Relaxed point defects in ZnGaNO (R3m)

Each is one defect in a periodic cell, named by the atoms that it adds and removes. Nearby atoms may have rearranged, and its site needn't be the most stable one. Unless it was free, the lattice is the bulk crystal's, which may come from another functional.

One interstitial N atom (Ga15N16O15Zn15, charge -3), loosely relaxed in r2SCAN+rVV10:
61
Lattice="-4.7735 -8.268 0 4.7735 -6.4307 -5.2284 3.1824 -7.3493 5.2284" pbc="T T T"
N 0.012 -14.708 -3.321
N -1.601 -11.94 -3.256
N 1.591 -6.417 -3.255
N 1.6 -11.931 -3.226
N -0.003 -9.185 -3.207
N 3.18 -9.191 -3.214
Ga 0.006 -12.89 -2.73
Ga 3.192 -12.865 -2.71
Ga 1.604 -10.109 -2.691
Ga 4.784 -10.111 -2.713
Ga 3.207 -7.335 -2.707
Ga 1.675 -15.676 -2.575
N 3.101 -16.511 -1.63
O 0.983 -15.27 -0.799
O -0.066 -12.755 -0.834
O 3.168 -12.845 -0.774
O 6.343 -12.849 -0.801
O -1.565 -10.105 -0.824
O 1.609 -10.088 -0.791
O 4.759 -10.108 -0.78
O 3.029 -7.353 -0.802
O 0.002 -7.337 -0.81
O 1.607 -4.634 -0.81
O 3.258 -18.913 -0.724
O 5.247 -15.424 -0.697
Zn -3.132 -11.06 -0.056
Zn -1.544 -13.794 -0.009
Zn 1.533 -13.683 0.021
Zn 4.776 -13.746 0.009
Zn 0.01 -10.991 -0.006
Zn 3.173 -11.017 0.004
Zn 6.346 -11.036 0.006
Zn -1.573 -8.286 -0.04
Zn 4.654 -8.275 0.005
Zn -3.061 -5.63 0.036
Zn 0.057 -5.534 0.03
Zn 3.208 -16.554 0.137
Zn 1.522 -8.282 0.052
Zn -1.431 -2.792 0.055
N -3.273 -11.078 1.83
N -1.594 -8.167 1.848
N -1.596 -13.735 1.943
N 0.094 -11.064 1.89
N -0.032 -16.542 1.963
N 1.604 -13.781 1.988
N 3.205 -11.022 1.969
N 1.53 -8.286 1.987
N 0.005 -5.515 1.988
Ga 1.555 -17.458 2.511
Ga -0.031 -14.675 2.498
Ga 3.193 -14.677 2.525
Ga 1.606 -11.942 2.529
Ga 4.78 -11.944 2.526
Ga 3.127 -9.175 2.524
Ga 1.613 -6.435 2.526
Ga -1.6 -11.79 2.693
Ga -0.153 -9.263 2.717
O 0.04 -14.793 4.389
O 3.286 -9.193 4.405
O 1.658 -11.969 4.459
Zn 3.169 -7.348 5.18

One interstitial N atom (Ga15N16O15Zn15, charge +2, atomic moments summing to 0.8 μB), loosely relaxed in r2SCAN+rVV10:
61
Lattice="-4.7735 -8.268 0 4.7735 -6.4307 -5.2284 3.1824 -7.3493 5.2284" pbc="T T T"
N 4.356 -6.711 -3.771
N 1.61 -11.945 -3.253
N 3.178 -9.226 -3.255
N -1.608 -11.944 -3.231
N -0.003 -9.194 -3.213
N 0.349 -14.51 -2.958
Ga 3.213 -12.846 -2.684
Ga 1.575 -10.12 -2.667
Ga 4.796 -10.091 -2.665
Ga 1.924 -15.733 -2.551
Ga 2.808 -7.528 -2.591
Ga 0 -12.563 -2.506
O 3.182 -18.375 -0.755
O 3.174 -12.858 -0.786
O 6.308 -12.828 -0.81
O -1.593 -10.099 -0.764
O 1.601 -10.088 -0.763
O 4.784 -10.095 -0.765
O 0.007 -7.348 -0.758
O 3.203 -7.328 -0.792
O 1.597 -4.597 -0.763
O 1.643 -15.613 -0.713
O 4.798 -15.605 -0.739
O 0.006 -12.799 -0.671
Zn 1.597 -19.282 0.022
Zn 0.023 -16.538 -0.002
Zn -1.6 -13.761 0.025
Zn 1.616 -13.755 0.032
Zn 4.748 -13.767 0.009
Zn -3.162 -11.033 0.016
Zn 3.193 -11.032 -0.011
Zn -1.58 -8.271 0.013
Zn 1.578 -8.263 0.038
Zn -3.193 -5.53 0
Zn -0.006 -5.503 -0.001
Zn -1.584 -2.797 -0.004
Zn 3.244 -16.562 0.063
Zn 0.004 -10.936 0.083
N 3.179 -11.056 1.947
N -0.002 -16.53 1.961
N -1.599 -13.776 1.984
N 1.559 -13.77 1.982
N 4.673 -13.766 1.977
N -3.161 -11.016 1.99
N 0.009 -11.002 2.028
N -1.487 -8.242 1.978
N 1.636 -8.247 1.99
N -0.011 -5.471 1.961
Ga -0.008 -14.693 2.5
Ga 1.591 -11.945 2.549
Ga 3.204 -9.235 2.459
Ga 1.561 -6.396 2.485
Ga 1.563 -17.432 2.551
Ga 3.091 -14.706 2.564
Ga -1.561 -11.962 2.558
Ga 4.75 -11.941 2.563
Ga 0.088 -9.176 2.577
O -0.003 -14.719 4.447
O 3.191 -9.296 4.385
O 1.576 -11.969 4.461
Zn 3.133 -7.416 4.721

One interstitial N atom (Ga15N16O15Zn15, charge -2, atomic moments summing to 0.8 μB), loosely relaxed in r2SCAN+rVV10:
61
Lattice="-4.7735 -8.268 0 4.7735 -6.4307 -5.2284 3.1824 -7.3493 5.2284" pbc="T T T"
N -0.015 -14.703 -3.328
N -1.604 -11.939 -3.256
N 1.585 -11.936 -3.223
N 0.004 -9.185 -3.193
N 3.172 -9.196 -3.207
N 1.585 -6.416 -3.247
Ga 1.622 -15.67 -2.693
Ga -0.007 -12.888 -2.714
Ga 3.175 -12.867 -2.701
Ga 1.601 -10.118 -2.662
Ga 4.765 -10.125 -2.709
Ga 3.189 -7.341 -2.705
N 3.102 -16.506 -1.619
O 1.149 -15.331 -0.856
O -0.056 -12.787 -0.807
O 3.181 -12.847 -0.773
O 6.356 -12.83 -0.802
O -1.568 -10.11 -0.816
O 1.599 -10.106 -0.762
O 4.777 -10.104 -0.781
O 3.079 -7.353 -0.792
O 0.004 -7.345 -0.8
O 1.599 -4.633 -0.808
O 3.277 -18.788 -0.735
O 5.191 -15.449 -0.666
Zn 1.625 -2.792 -0.078
Zn 1.596 -19.287 0.004
Zn -1.57 -13.79 -0.003
Zn 1.554 -13.699 0.012
Zn 4.795 -13.727 0.019
Zn -0.006 -11.004 0.021
Zn 3.19 -11.016 0.006
Zn -1.573 -8.287 -0.042
Zn 1.543 -8.281 0.045
Zn 4.712 -8.258 -0.019
Zn -3.065 -5.62 0.039
Zn 0.046 -5.537 0.024
Zn -1.428 -2.788 0.06
Zn 3.3 -16.565 0.161
N -3.285 -11.081 1.823
N -0.024 -16.535 1.946
N -1.61 -13.75 1.949
N 0.045 -11.057 1.943
N -1.615 -8.185 1.864
N 1.594 -13.779 1.979
N 3.187 -11.024 1.97
N 1.529 -8.287 1.988
N -0.011 -5.525 1.983
Ga 1.559 -17.455 2.513
Ga -0.031 -14.678 2.5
Ga 3.186 -14.674 2.531
Ga 1.592 -11.942 2.541
Ga 4.771 -11.94 2.525
Ga 3.136 -9.174 2.511
Ga 1.593 -6.441 2.524
Ga -1.64 -11.846 2.629
Ga -0.131 -9.226 2.704
O 0.032 -14.773 4.397
O 3.27 -9.183 4.399
O 1.649 -11.963 4.464
Zn 3.165 -7.344 5.173

One interstitial Zn atom (Ga15N15O15Zn16, charge +2), relaxed in r2SCAN+rVV10:
61
Lattice="-4.7735 -8.268 0 4.7735 -6.4307 -5.2284 3.1824 -7.3493 5.2284" pbc="T T T"
Zn 1.589 -11.911 -5.194
Zn 3.153 -9.194 -5.2
N -0.036 -14.69 -3.263
N 3.198 -9.184 -3.25
N 1.586 -6.432 -3.257
N -1.599 -11.943 -3.24
N 1.589 -11.948 -3.238
N 0.008 -9.19 -3.229
Ga -0.015 -12.858 -2.71
Ga 3.179 -12.84 -2.682
Ga 1.606 -10.099 -2.704
Ga 4.756 -10.119 -2.688
Ga 3.156 -7.352 -2.687
Ga 1.474 -15.558 -2.574
O 0.018 -12.928 -0.789
O 3.183 -12.874 -0.782
O 6.354 -12.855 -0.785
O -1.586 -10.104 -0.793
O 1.67 -10.089 -0.786
O 4.809 -10.1 -0.791
O 3.187 -7.355 -0.777
O 0.04 -7.324 -0.788
O 1.587 -4.643 -0.791
O 3.171 -18.371 -0.72
O 1.583 -15.63 -0.721
O 4.756 -15.61 -0.722
Zn 0.259 -11.167 -0.091
Zn -1.606 -7.995 -0.094
Zn 1.349 -2.883 -0.096
Zn 3.173 -16.536 0.044
Zn 1.624 -13.799 0.034
Zn 4.78 -13.752 0.02
Zn 7.93 -13.772 0.003
Zn 3.251 -11.033 0.002
Zn 6.35 -11.044 0.031
Zn 1.604 -8.264 0.001
Zn 4.744 -8.286 0.019
Zn -0.01 -5.507 0.009
Zn 3.185 -5.532 -0.001
Zn -1.585 -10.111 1.096
N 0.01 -16.545 1.98
N -1.593 -13.809 1.963
N 1.586 -13.781 1.992
N -3.157 -11.015 1.976
N -0.019 -11.013 1.985
N 3.182 -11.024 1.97
N -1.596 -8.297 1.981
N 1.614 -8.254 1.964
N 0 -5.517 1.971
Ga 1.598 -17.459 2.512
Ga -0.001 -14.718 2.513
Ga 3.191 -14.699 2.519
Ga 1.618 -11.956 2.543
Ga 4.772 -11.957 2.519
Ga 3.195 -9.186 2.508
Ga 1.588 -6.431 2.537
Ga -1.589 -12.07 2.656
Ga 0.107 -9.125 2.655
O -0.061 -14.652 4.435
O 1.578 -11.933 4.448
O 3.114 -9.163 4.427

One interstitial Ga atom (Ga16N15O15Zn15, charge +3), loosely relaxed in r2SCAN+rVV10:
61
Lattice="-4.7735 -8.268 0 4.7735 -6.4307 -5.2284 3.1824 -7.3493 5.2284" pbc="T T T"
Zn 1.586 -11.9 -5.171
Zn 3.138 -9.193 -5.178
N -0.048 -14.687 -3.251
N 1.59 -11.956 -3.219
N -1.603 -11.935 -3.204
N 0.008 -9.196 -3.187
N 3.207 -9.183 -3.235
N 1.583 -6.432 -3.238
Ga -0.021 -12.858 -2.692
Ga 3.181 -12.837 -2.673
Ga 1.615 -10.103 -2.685
Ga 4.754 -10.124 -2.677
Ga 3.148 -7.352 -2.666
Ga 1.432 -15.538 -2.521
O 0.025 -12.945 -0.772
O 3.188 -12.889 -0.784
O 6.349 -12.846 -0.772
O 1.694 -10.088 -0.768
O 4.831 -10.097 -0.79
O 3.195 -7.362 -0.757
O 0.048 -7.321 -0.772
O 1.586 -4.651 -0.777
O 3.167 -18.363 -0.69
O 1.581 -15.639 -0.69
O 4.742 -15.607 -0.693
O -1.586 -10.105 -0.69
Zn 0.33 -11.206 -0.094
Zn -1.614 -7.914 -0.098
Zn 1.275 -2.915 -0.102
Zn 7.917 -13.765 0.018
Zn 4.786 -13.742 0.046
Zn 3.277 -11.041 0.008
Zn 1.611 -8.265 0.014
Zn -0.017 -5.503 0.012
Zn 3.186 -5.539 0.009
Zn 3.167 -16.534 0.084
Zn 1.637 -13.806 0.057
Zn 6.349 -11.047 0.065
Zn 4.738 -8.297 0.054
Ga -1.588 -10.11 1.134
N 0.019 -16.551 2.017
N -1.594 -13.816 1.972
N 1.58 -13.778 2.011
N -3.112 -10.987 1.96
N -0.069 -10.984 1.969
N 3.175 -11.022 1.975
N -1.6 -8.351 1.965
N 1.619 -8.252 1.976
N 0.002 -5.519 1.974
Ga -0.002 -14.721 2.528
Ga 3.191 -14.698 2.535
Ga 1.619 -11.956 2.548
Ga 4.768 -11.958 2.531
Ga 3.198 -9.186 2.521
Ga 1.601 -17.46 2.554
Ga 1.588 -6.431 2.552
Ga -1.591 -12.112 2.709
Ga 0.139 -9.102 2.707
O -0.08 -14.64 4.449
O 1.564 -11.922 4.445
O 3.091 -9.154 4.439

One interstitial Ga atom (Ga16N15O15Zn15, charge +1), relaxed in r2SCAN+rVV10:
61
Lattice="-4.7735 -8.268 0 4.7735 -6.4307 -5.2284 3.1824 -7.3493 5.2284" pbc="T T T"
Zn 0.328 -14.541 -4.919
N -1.587 -11.947 -3.264
N 1.566 -11.906 -3.248
N 0.013 -9.191 -3.233
N 3.178 -9.171 -3.214
N 1.584 -6.448 -3.221
N 0.069 -14.665 -3.025
Ga 3.158 -12.841 -2.75
Ga 4.781 -10.078 -2.695
Ga 3.199 -7.332 -2.687
Ga 1.649 -15.639 -2.609
Ga 0 -12.804 -2.609
Ga 1.59 -10.083 -2.644
O 5.832 -12.63 -0.981
O 3.001 -12.854 -0.854
O 3.171 -18.355 -0.777
O 4.91 -15.535 -0.776
O -1.605 -10.111 -0.789
O 4.761 -10.043 -0.797
O 3.192 -7.352 -0.751
O 1.631 -4.634 -0.794
O 1.684 -15.645 -0.718
O -0.026 -12.811 -0.714
O 1.572 -10.059 -0.732
O 0.06 -7.386 -0.747
Zn 3.189 -11.026 -0.115
Zn -0.007 -5.51 -0.124
Zn 4.731 -19.27 0.024
Zn 0.037 -16.507 -0.007
Zn 3.253 -16.548 0.048
Zn -1.577 -13.788 0.011
Zn 1.507 -13.811 0.025
Zn -0.013 -10.989 0.015
Zn 6.335 -11.004 -0.002
Zn -1.506 -8.306 0.009
Zn 1.608 -2.793 -0.001
Zn 4.464 -13.628 0.115
Zn 1.644 -8.251 0.06
Zn -1.571 -3.053 0.118
N 3.192 -11.141 1.831
N -0.092 -5.437 1.821
N 0.008 -16.551 1.966
N -1.589 -13.772 1.992
N 1.574 -13.831 1.982
N -3.166 -11.014 1.967
N 0.007 -11.021 1.978
N -1.577 -8.263 1.973
N 1.632 -8.242 2.14
Ga 3.281 -9.346 2.388
Ga 1.5 -6.263 2.381
Ga 1.603 -17.461 2.524
Ga 1.59 -11.983 2.473
Ga 4.791 -11.957 2.532
Ga -1.582 -11.934 2.538
Ga -0.029 -9.211 2.5
Ga -0.021 -14.729 2.572
Ga 3.173 -14.72 2.568
O 3.143 -9.703 4.261
Ga 1.882 -8.064 4.28
O 1.527 -12.051 4.372
O 0.128 -14.664 4.488

One interstitial Ga atom (Ga16N15O15Zn15, charge +2, atomic moments summing to 0.8 μB), loosely relaxed in r2SCAN+rVV10:
61
Lattice="-4.7735 -8.268 0 4.7735 -6.4307 -5.2284 3.1824 -7.3493 5.2284" pbc="T T T"
Zn 3.194 -9.508 -5.077
Zn 0.339 -14.544 -4.948
N -1.59 -11.944 -3.252
N 1.565 -11.924 -3.258
N 0.011 -9.189 -3.234
N 3.17 -9.186 -3.195
N 1.577 -6.443 -3.202
N 0.023 -14.688 -3.094
Ga 3.154 -12.848 -2.745
Ga 4.778 -10.084 -2.682
Ga 3.17 -7.352 -2.676
Ga 1.623 -15.642 -2.63
Ga -0.007 -12.819 -2.631
Ga 1.575 -10.102 -2.642
O 6.051 -12.715 -0.909
O 3.185 -18.35 -0.78
O 4.888 -15.545 -0.782
O 3.052 -12.836 -0.844
O -1.606 -10.108 -0.785
O 4.777 -10.081 -0.784
O 1.603 -4.603 -0.782
O 1.664 -15.629 -0.741
O -0.014 -12.834 -0.741
O 1.568 -10.069 -0.729
O 0.046 -7.385 -0.736
O 3.185 -7.354 -0.749
Zn 3.179 -11.009 -0.081
Zn 0.006 -5.526 -0.082
Zn 4.742 -19.272 0.013
Zn 1.588 -19.237 0.022
Zn 0.034 -16.516 -0.027
Zn 3.214 -16.546 0.048
Zn -1.583 -13.776 -0.015
Zn 1.532 -13.796 0.015
Zn -3.139 -11.059 0.023
Zn -0.016 -11.014 0.002
Zn -1.531 -8.298 -0.011
Zn 1.633 -8.26 0.048
Zn 4.469 -13.614 0.147
N 0.023 -16.542 1.945
N 3.193 -11.116 1.875
N -0.076 -5.456 1.873
N -1.578 -13.762 1.962
N 1.587 -13.815 1.973
N -3.175 -11.021 1.98
N 0.006 -11.031 1.969
N -1.604 -8.262 1.956
N 1.622 -8.246 2.154
Ga 3.301 -9.318 2.372
Ga 1.534 -6.26 2.372
Ga 1.606 -17.458 2.532
Ga -0.01 -14.716 2.517
Ga 1.59 -11.976 2.481
Ga 4.792 -11.951 2.547
Ga -1.584 -11.934 2.537
Ga -0.066 -9.223 2.467
Ga 3.167 -14.721 2.576
Ga 1.788 -8.138 4.212
O 3.155 -9.502 4.325
O 0.07 -14.678 4.439
O 1.558 -12.041 4.386

O in place of one Zn atom (Ga15N15O16Zn14, charge +2), loosely relaxed in r2SCAN+rVV10:
60
Lattice="-4.7735 -8.268 0 4.7735 -6.4307 -5.2284 3.1824 -7.3493 5.2284" pbc="T T T"
O 0.037 -14.651 -4.815
N 0.047 -14.642 -3.611
N 1.611 -11.949 -3.268
N -0.003 -9.188 -3.252
N 3.195 -9.209 -3.271
Ga 3.205 -12.858 -2.674
Ga 1.582 -10.105 -2.682
Ga 4.777 -10.134 -2.678
Ga 1.826 -15.76 -2.62
Ga -0.009 -12.61 -2.627
Ga 2.942 -7.486 -2.618
O 3.173 -18.359 -0.775
O 1.56 -15.602 -0.798
O 4.75 -15.619 -0.778
O -0.005 -12.894 -0.798
O 3.156 -12.869 -0.774
O 6.244 -12.796 -0.791
O -1.572 -10.123 -0.775
O 1.595 -10.107 -0.779
O 4.763 -10.091 -0.779
O 0.03 -7.356 -0.774
O 3.212 -7.335 -0.8
O 1.6 -4.607 -0.774
Zn 3.19 -16.541 0.018
Zn 1.597 -13.772 0.027
Zn 4.781 -13.782 -0.018
Zn 0.009 -11.018 0.023
Zn 3.194 -11.035 0.007
Zn 6.365 -11.033 -0.018
Zn -1.581 -8.28 -0.01
Zn 1.586 -8.28 0.028
Zn 4.771 -8.291 0.018
Zn -0.01 -5.505 -0.004
Zn 3.158 -5.507 0.021
Zn 1.58 -2.741 -0.021
N 1.562 -19.284 1.959
N -0.009 -16.537 1.97
N -1.594 -13.796 1.975
N 1.578 -13.781 1.985
N 4.755 -13.762 1.957
N -3.186 -11.056 1.958
N -0.002 -11.031 1.976
N 3.174 -11.021 1.969
N -1.568 -8.26 1.964
N 1.602 -8.263 1.979
N 0.003 -5.519 1.965
Ga -1.561 -11.979 2.547
Ga 0.048 -9.2 2.546
Ga 1.574 -17.42 2.55
Ga -0.017 -14.715 2.569
Ga 3.141 -14.7 2.554
Ga 1.596 -11.94 2.557
Ga 4.745 -11.929 2.555
Ga 3.184 -9.184 2.564
Ga 1.596 -6.439 2.565
O 0.119 -14.649 4.448
O 3.177 -9.314 4.435
O 1.579 -11.941 4.463
Zn -0.008 -12.868 5.212
Zn 1.592 -10.089 5.208

O in place of one Zn atom (Ga15N15O16Zn14, charge -2), relaxed in r2SCAN+rVV10:
60
Lattice="-4.7735 -8.268 0 4.7735 -6.4307 -5.2284 3.1824 -7.3493 5.2284" pbc="T T T"
O -0.043 -14.195 -4.302
N 3.178 -9.193 -3.261
N 1.597 -6.442 -3.256
N -1.612 -11.916 -3.243
N 1.609 -11.929 -3.245
N 0.001 -9.196 -3.239
N 0.007 -14.737 -2.887
Ga -0.004 -12.83 -2.75
Ga 1.638 -15.662 -2.661
Ga 3.197 -12.863 -2.711
Ga 1.598 -10.113 -2.694
Ga 4.776 -10.128 -2.713
Ga 3.147 -7.384 -2.647
O 6.116 -12.743 -0.942
O 3.176 -18.394 -0.778
O 4.759 -15.635 -0.771
O 3.18 -12.886 -0.806
O -0.004 -12.808 -0.768
O -1.578 -10.11 -0.769
O 1.604 -10.116 -0.777
O 4.776 -10.105 -0.804
O 0.02 -7.365 -0.798
O 1.596 -4.612 -0.798
O 1.626 -15.664 -0.74
O 3.163 -7.381 -0.727
Zn 1.583 -13.778 -0.066
Zn -0.046 -5.502 -0.078
Zn 3.208 -16.583 0.024
Zn -1.577 -13.771 -0.037
Zn 4.862 -13.79 0.002
Zn 6.418 -11.15 0.019
Zn 3.217 -11.058 -0.028
Zn 0.003 -11.012 0.02
Zn -1.663 -8.262 -0.001
Zn 1.568 -8.288 0.014
Zn 4.781 -8.308 -0.002
Zn -3.229 -5.631 0.011
Zn -1.551 -2.724 -0.013
Zn 1.562 -2.723 -0.009
N -1.59 -13.79 1.931
N 1.61 -13.775 1.89
N 3.18 -11.038 1.932
N -0.021 -5.508 1.875
N -0.002 -16.543 1.954
N -3.169 -11.048 1.967
N -0.007 -11.028 1.984
N -1.586 -8.281 1.971
N 1.587 -8.285 1.967
Ga 1.574 -17.446 2.546
Ga 0.01 -14.7 2.496
Ga 3.168 -14.697 2.517
Ga -1.588 -11.977 2.536
Ga 1.591 -11.956 2.519
Ga 4.768 -11.943 2.521
Ga 0.006 -9.192 2.546
Ga 1.576 -6.431 2.487
Ga 3.185 -9.193 2.557
O 0.232 -14.596 4.298
O 1.55 -11.93 4.422
O 3.192 -9.342 4.392

O in place of one Zn atom (Ga15N15O16Zn14, charge +1, atomic moments summing to 0.8 μB), loosely relaxed in r2SCAN+rVV10:
60
Lattice="-4.7735 -8.268 0 4.7735 -6.4307 -5.2284 3.1824 -7.3493 5.2284" pbc="T T T"
O -0.025 -14.69 -4.488
N 1.599 -11.942 -3.274
N -0.001 -9.185 -3.253
N 3.19 -9.192 -3.272
N -0.003 -14.698 -3.249
Ga 3.204 -12.858 -2.704
Ga 1.596 -10.1 -2.701
Ga 4.781 -10.127 -2.699
Ga 1.778 -15.73 -2.621
Ga -0.005 -12.653 -2.618
Ga 3.013 -7.44 -2.617
O 3.173 -18.362 -0.781
O 1.582 -15.62 -0.777
O 4.75 -15.623 -0.779
O -0.008 -12.871 -0.772
O 3.16 -12.87 -0.806
O 6.201 -12.775 -0.841
O -1.571 -10.12 -0.781
O 1.594 -10.11 -0.792
O 4.769 -10.088 -0.797
O 0.028 -7.358 -0.787
O 3.197 -7.347 -0.771
O 1.606 -4.61 -0.793
Zn 3.201 -16.556 0.021
Zn 1.608 -13.774 -0.004
Zn 4.803 -13.778 -0.023
Zn 6.375 -11.066 -0.024
Zn 0.004 -11.008 0.023
Zn 3.198 -11.04 -0.028
Zn -1.625 -8.271 -0.023
Zn 1.572 -8.284 0.02
Zn 4.773 -8.296 0.014
Zn -0.022 -5.502 -0.043
Zn 3.158 -5.512 0.017
Zn 1.568 -2.733 -0.026
N 1.587 -13.773 1.939
N 3.18 -11.029 1.927
N -0.007 -5.511 1.918
N 1.575 -19.279 1.957
N -0.005 -16.532 1.961
N -1.595 -13.792 1.964
N 4.76 -13.773 1.956
N -3.176 -11.047 1.955
N -0.002 -11.028 1.975
N -1.573 -8.269 1.956
N 1.597 -8.272 1.968
Ga 1.577 -17.424 2.542
Ga 3.152 -14.687 2.537
Ga -1.569 -11.976 2.541
Ga 1.605 -11.94 2.541
Ga 4.758 -11.929 2.534
Ga 0.037 -9.191 2.545
Ga 0 -14.696 2.565
Ga 3.194 -9.186 2.564
Ga 1.59 -6.431 2.558
O 0.159 -14.615 4.394
O 1.574 -11.929 4.442
O 3.19 -9.351 4.394
Zn -0.013 -12.896 5.203
Zn 1.617 -10.068 5.203

O in place of one Zn atom (Ga15N15O16Zn14, charge -1, atomic moments summing to 0.9 μB), loosely relaxed in r2SCAN+rVV10:
60
Lattice="-4.7735 -8.268 0 4.7735 -6.4307 -5.2284 3.1824 -7.3493 5.2284" pbc="T T T"
O -0.046 -14.444 -4.464
N 1.591 -11.932 -3.252
N -0.003 -9.189 -3.261
N 3.192 -9.191 -3.27
N 1.596 -6.441 -3.263
N -1.594 -11.933 -3.249
N 0.004 -14.636 -3.094
Ga 1.655 -15.676 -2.682
Ga 3.189 -12.861 -2.714
Ga 1.595 -10.099 -2.711
Ga 4.779 -10.135 -2.711
Ga 3.127 -7.398 -2.668
Ga 0.001 -12.748 -2.607
O 6.14 -12.766 -0.875
O 3.171 -18.37 -0.781
O 1.58 -15.622 -0.79
O 4.752 -15.631 -0.776
O 3.154 -12.881 -0.808
O -1.565 -10.119 -0.782
O 1.607 -10.102 -0.793
O 4.779 -10.096 -0.802
O 0.038 -7.363 -0.789
O 3.203 -7.347 -0.776
O 1.608 -4.62 -0.795
O -0.004 -12.833 -0.717
Zn -0.028 -5.502 -0.054
Zn 3.183 -16.552 0
Zn 1.601 -13.782 -0.003
Zn 4.802 -13.791 -0.009
Zn 6.407 -11.105 0.004
Zn 0.018 -10.985 0.028
Zn 3.211 -11.05 -0.037
Zn -1.611 -8.272 -0.01
Zn 1.599 -8.274 0.008
Zn 4.78 -8.299 0.007
Zn -3.223 -5.586 -0.003
Zn 3.17 -5.51 0.019
Zn 1.571 -2.729 -0.027
N 1.597 -13.786 1.942
N 3.184 -11.048 1.921
N -0.014 -5.518 1.905
N -0.004 -16.543 1.958
N -1.591 -13.793 1.974
N -3.179 -11.043 1.954
N 0 -11.026 1.986
N -1.588 -8.276 1.967
N 1.594 -8.279 1.963
Ga 1.577 -17.445 2.534
Ga 3.17 -14.699 2.53
Ga -1.585 -11.965 2.535
Ga 1.597 -11.954 2.535
Ga 4.767 -11.945 2.523
Ga 0.013 -9.189 2.542
Ga 3.183 -9.205 2.548
Ga 1.58 -6.439 2.534
Ga 0 -14.713 2.556
O 0.181 -14.632 4.384
O 1.558 -11.942 4.439
O 3.192 -9.379 4.375
Zn 1.626 -10.074 5.204

O in place of one Ga atom (Ga14N15O16Zn15, charge +1), loosely relaxed in r2SCAN+rVV10:
60
Lattice="-4.7735 -8.268 0 4.7735 -6.4307 -5.2284 3.1824 -7.3493 5.2284" pbc="T T T"
Zn 0.013 -14.698 -5.215
Zn 1.574 -11.975 -5.202
Zn 3.185 -9.189 -5.204
N -0.022 -14.706 -3.224
N -1.599 -11.945 -3.237
N 1.604 -11.94 -3.221
N -0.005 -9.205 -3.246
N 3.18 -9.194 -3.241
Ga 1.586 -15.622 -2.693
Ga 0.003 -12.861 -2.695
Ga 3.2 -12.861 -2.679
Ga 1.602 -10.118 -2.669
Ga 4.778 -10.106 -2.677
Ga 3.165 -7.359 -2.689
Ga 0.046 -7.433 -2.626
O 3.18 -18.37 -0.751
O 1.591 -15.626 -0.761
O 4.778 -15.624 -0.753
O -0.004 -12.847 -0.765
O -1.59 -10.109 -0.755
O 1.583 -10.092 -0.754
O 4.762 -10.104 -0.763
O -0.026 -7.342 -0.759
O 3.153 -7.349 -0.779
O 1.595 -4.603 -0.76
O 3.163 -12.863 -0.737
O 6.36 -12.862 -0.749
O -3.189 -7.354 -0.589
Zn 1.565 -13.793 -0.118
Zn 3.188 -16.544 0.013
Zn -1.578 -13.794 -0.007
Zn 4.775 -13.782 0.006
Zn -3.177 -11.03 0.02
Zn -0.004 -11.01 0.017
Zn 3.176 -11.008 0.015
Zn 6.356 -11.019 0.017
Zn -1.631 -8.271 0.032
Zn 1.586 -8.265 0.033
Zn 4.75 -8.254 -0.017
Zn 0.017 -5.512 0.043
N 0.016 -16.607 1.909
N -1.579 -13.735 1.924
N 1.356 -13.902 1.964
N 4.716 -13.781 1.983
N -3.174 -11.037 1.992
N -0.007 -11.006 1.987
N 3.178 -11.038 1.993
N -1.59 -8.269 2.014
N 1.594 -8.265 1.996
N 0.039 -5.517 2.007
O 0.316 -14.495 2.416
Ga 1.592 -17.457 2.571
Ga -1.575 -11.935 2.577
Ga 4.777 -11.947 2.561
Ga 1.561 -11.826 2.607
Ga -0.002 -9.162 2.562
Ga 3.184 -9.149 2.571
Ga 1.65 -6.443 2.577
O 1.595 -11.968 4.47
O 3.181 -9.203 4.471

O in place of one Ga atom (Ga14N15O16Zn15, charge -1), loosely relaxed in r2SCAN+rVV10:
60
Lattice="-4.7735 -8.268 0 4.7735 -6.4307 -5.2284 3.1824 -7.3493 5.2284" pbc="T T T"
Zn 3.21 -9.167 -5.194
N 0.013 -14.688 -3.227
N 1.596 -11.889 -3.203
N 3.201 -9.182 -3.227
N 0.005 -9.14 -3.242
N 1.647 -6.391 -3.248
Ga 1.607 -15.653 -2.709
Ga 3.158 -12.875 -2.695
Ga -0.004 -12.814 -2.712
Ga 1.584 -10.071 -2.655
Ga 4.783 -10.12 -2.672
Ga 3.202 -7.335 -2.707
O 3.203 -18.403 -0.78
O 1.606 -15.634 -0.793
O 0.003 -12.85 -0.795
O 3.211 -12.841 -0.792
O 6.365 -12.848 -0.764
O -1.596 -10.069 -0.774
O 3.155 -7.379 -0.797
O 0.059 -7.33 -0.771
O 1.647 -4.595 -0.753
O 4.781 -15.633 -0.733
O 1.591 -10.101 -0.738
O 4.777 -10.07 -0.749
O -3.091 -7.286 -0.412
Zn 1.598 -19.274 0.018
Zn 3.177 -16.553 0.016
Zn -0.004 -16.468 -0.024
Zn -1.525 -13.831 -0.039
Zn 1.594 -13.788 0.032
Zn 4.762 -13.771 0.019
Zn -3.156 -11.021 0.019
Zn -0.009 -11.029 0.009
Zn 3.187 -11.037 0.028
Zn 1.588 -8.274 0.037
Zn -4.689 -8.199 -0.016
Zn -1.535 -8.225 0.033
Zn -3.111 -5.469 0.034
Zn 0.02 -5.504 -0.004
N -0.213 -16.344 1.932
N -1.569 -14.071 1.919
N 1.693 -13.732 1.916
N 1.571 -19.157 1.989
N -3.117 -11.123 1.993
N 0.006 -11.083 1.982
N 3.214 -10.988 1.997
N -1.573 -8.297 2.027
N 1.521 -8.327 2.006
N -0.008 -5.52 1.975
Ga 3.178 -14.627 2.522
Ga -1.5 -12.109 2.55
Ga 1.625 -12.002 2.522
Ga 4.799 -11.908 2.545
Ga 1.533 -17.268 2.556
O -0.608 -15.03 2.584
Ga -0.04 -9.261 2.58
Ga 3.113 -9.191 2.579
Ga 1.514 -6.512 2.564
O 1.645 -11.887 4.456
O 3.208 -9.165 4.483
